Relaxed structures: P4/mmm Ca3BN3(110) on Pnma SrCaSn(001)

1 cell of Ca3BN3(110) on 1 of SrCaSn(001), with [1-10] along [010]; the film is strained by +3.9% and +2.6% in the plane and −1.6% along its normal. The learned potential PET-MAD placed the film on the substrate, for up to three pairs of terminations. DFT then relaxed up to 6 Å on each side of the interface, with the rest of the substrate held and the rest of the film rigid, and the same atoms of each slab alone.

The interface (9 B, 37 Ca, 27 N, 10 Sn and 10 Sr atoms), relaxed in r2SCAN+rVV10:
93
Lattice="5.1412 0 0 0 8.4172 0 0 0 57.6" pbc="T T F"
Sr 3.856 3.979 6.635
Sn 1.286 2.07 7.365
Ca 1.28 7.352 7.465
Ca 3.856 1.185 8.93
Sn 3.852 6.388 9.2
Sr 1.285 4.063 10.018
Sr 1.287 8.272 11.271
Sn 3.856 2.221 11.998
Ca 3.856 5.463 12.371
Ca 1.285 2.954 13.731
Sn 1.285 6.196 14.104
Sr 3.856 0.182 14.802
Sr 3.856 4.39 16.102
Sn 1.285 1.988 16.801
Ca 1.285 7.162 17.174
Ca 3.856 1.255 18.534
Sn 3.856 6.43 18.907
Sr 1.285 4.027 19.606
Sr 1.285 8.235 20.906
Sn 3.856 2.221 21.605
Ca 3.856 5.463 21.977
Ca 1.285 2.954 23.338
Sn 1.285 6.196 23.71
Sr 3.855 0.177 24.437
Sr 3.855 4.36 25.602
Sn 1.284 2.006 26.456
Ca 1.284 7.331 26.754
Sn 3.854 6.337 28.267
Ca 3.853 1.252 28.466
Sr 1.283 4.434 28.709
N 3.853 1.552 30.912
Ca 1.282 1.351 31.22
Ca 3.853 3.9 31.19
Ca 3.853 7.559 31.16
N 1.282 4.485 31.284
B 1.282 5.85 31.342
N 1.283 7.186 31.461
N 1.282 1.559 33.598
Ca 1.281 3.888 33.631
Ca 3.853 1.57 33.654
N 3.851 4.366 33.662
B 3.853 5.724 33.693
N 3.854 7.074 33.736
Ca 1.283 7.632 33.734
Ca 1.282 1.558 36.122
N 3.853 1.559 36.122
Ca 3.851 3.871 36.12
N 1.277 4.417 36.12
B 1.281 5.768 36.121
N 1.286 7.119 36.123
Ca 3.853 7.663 36.123
N 1.282 1.559 38.589
Ca 3.853 1.558 38.59
Ca 1.281 3.871 38.588
N 3.848 4.417 38.587
B 3.852 5.768 38.589
N 3.857 7.119 38.591
Ca 1.283 7.663 38.591
Ca 1.282 1.558 41.057
N 3.853 1.559 41.057
Ca 3.851 3.871 41.055
N 1.277 4.417 41.055
B 1.281 5.768 41.056
N 1.286 7.119 41.058
Ca 3.853 7.663 41.058
N 1.282 1.559 43.524
Ca 3.853 1.558 43.525
Ca 1.281 3.871 43.523
N 3.848 4.417 43.522
B 3.852 5.768 43.524
N 3.857 7.119 43.526
Ca 1.283 7.663 43.526
Ca 1.282 1.558 45.992
N 3.853 1.559 45.992
Ca 3.851 3.871 45.99
N 1.277 4.417 45.99
B 1.281 5.768 45.991
N 1.286 7.119 45.993
Ca 3.853 7.663 45.993
Ca 3.854 1.556 48.416
N 1.282 1.558 48.453
Ca 1.281 3.907 48.459
N 3.848 4.419 48.451
B 3.852 5.771 48.459
N 3.856 7.123 48.451
Ca 1.284 7.627 48.462
Ca 1.288 1.562 50.799
N 3.846 1.555 50.826
Ca 3.856 3.807 50.918
N 1.273 4.397 50.866
B 1.28 5.757 50.916
N 1.286 7.114 50.862
Ca 3.855 7.726 50.921

The strained slab of P4/mmm Ca3BN3(110) alone (9 B, 27 Ca and 27 N atoms), relaxed in r2SCAN+rVV10:
63
Lattice="5.1412 0 0 0 8.4172 0 0 0 33.6" pbc="T T F"
Ca 3.849 3.803 6.942
N 3.851 1.548 7.03
Ca 1.279 1.622 7.048
N 1.278 4.321 6.986
B 1.28 5.682 6.957
N 1.282 7.038 7.027
Ca 3.851 7.711 6.953
N 1.28 1.575 9.39
Ca 3.851 1.553 9.438
Ca 1.278 3.914 9.404
N 3.849 4.446 9.393
B 3.85 5.799 9.393
N 3.852 7.154 9.408
Ca 1.281 7.65 9.395
Ca 1.28 1.574 11.864
N 3.851 1.575 11.864
Ca 3.849 3.887 11.862
N 1.275 4.433 11.862
B 1.279 5.784 11.864
N 1.284 7.135 11.865
Ca 3.851 7.679 11.865
N 1.28 1.575 14.331
Ca 3.851 1.574 14.332
Ca 1.278 3.887 14.33
N 3.846 4.433 14.329
B 3.85 5.784 14.331
N 3.854 7.135 14.333
Ca 1.281 7.679 14.333
Ca 1.28 1.574 16.799
N 3.851 1.575 16.799
Ca 3.849 3.887 16.797
N 1.275 4.433 16.797
B 1.279 5.784 16.798
N 1.284 7.135 16.8
Ca 3.851 7.679 16.8
N 1.28 1.575 19.266
Ca 3.851 1.574 19.267
Ca 1.278 3.887 19.265
N 3.846 4.433 19.264
B 3.85 5.784 19.266
N 3.854 7.135 19.268
Ca 1.281 7.679 19.268
Ca 1.28 1.574 21.734
N 3.851 1.575 21.734
Ca 3.849 3.887 21.732
N 1.275 4.433 21.732
B 1.279 5.784 21.733
N 1.284 7.135 21.735
Ca 3.851 7.679 21.735
N 1.28 1.574 24.195
Ca 3.852 1.572 24.159
Ca 1.279 3.923 24.201
N 3.846 4.435 24.193
B 3.85 5.787 24.201
N 3.853 7.139 24.193
Ca 1.282 7.643 24.204
Ca 1.285 1.578 26.541
N 3.844 1.571 26.568
N 1.27 4.413 26.608
N 1.283 7.13 26.604
Ca 3.854 3.822 26.66
B 1.278 5.772 26.658
Ca 3.853 7.742 26.663
